Relaxed surfaces of Ba4P2Li3Si (R3m)

Miller indices refer to the conventional cell with roughly a = 4.6 Å, c = 52.5 Å. A slab's termination, or an adsorbate's site, needn't be the most stable one. Unless it was free, the lattice is the bulk crystal's, which may come from another functional.

A (0001) slab with N added as an adsorbate (Ba12Li9NP6Si3), relaxed in RPBE with the first 21 atoms held:
31
Lattice="0 7.9698 0 -6.902 3.9849 0 0 0 28.7897" pbc="T T F"
Ba 0 0 6.649
Ba -2.301 3.985 6.649
Ba -4.601 7.97 6.649
Si -2.301 1.328 8.588
Si -4.601 5.313 8.588
Si 0 5.313 8.588
Li -4.601 2.657 8.703
Li 0 2.657 8.703
Li -2.301 6.641 8.703
Ba 0 0 10.861
Ba -2.301 3.985 10.861
Ba -4.601 7.97 10.861
Li -2.301 1.328 13.068
Li -4.601 5.313 13.068
Li 0 5.313 13.068
P -4.601 2.657 13.312
P 0 2.657 13.312
P -2.301 6.641 13.312
Ba 0 0 15.23
Ba -2.301 3.985 15.23
Ba -4.601 7.97 15.23
P -2.25 1.299 17.489
Li 0 2.657 17.468
P -0.05 5.284 17.489
P -4.601 5.371 17.489
Li -2.301 6.641 17.468
Li -4.601 2.657 17.721
Ba -6.648 3.838 19.585
Ba -2.554 3.838 19.585
Ba -4.601 8.263 19.585
N -4.601 2.657 20.003

A (0001) slab with N added as an adsorbate (Ba12Li9NP6Si3), relaxed in RPBE with the first 21 atoms held:
31
Lattice="0 7.9698 0 -6.902 3.9849 0 0 0 28.7897" pbc="T T F"
Ba 0 0 6.617
Ba -2.301 3.985 6.617
Ba -4.601 7.97 6.617
P -2.301 1.328 8.601
P -4.601 5.313 8.601
P 0 5.313 8.601
Li -4.601 2.657 8.798
Li 0 2.657 8.798
Li -2.301 6.641 8.798
Ba 0 0 11.06
Ba -2.301 3.985 11.06
Ba -4.601 7.97 11.06
P -4.601 2.657 12.978
P 0 2.657 12.978
P -2.301 6.641 12.978
Li -2.301 1.328 13.222
Li -4.601 5.313 13.222
Li 0 5.313 13.222
Ba 0 0 15.428
Ba -2.301 3.985 15.428
Ba -4.601 7.97 15.428
Li 0 2.608 17.638
Li -4.563 2.676 17.642
Si 0 5.311 17.643
Li -2.339 6.661 17.642
Si -4.602 5.31 17.747
Si -2.3 9.295 17.747
N 0 5.314 19.468
Ba -2.199 4.043 19.769
Ba 0 7.852 19.776
Ba -4.703 8.028 19.769
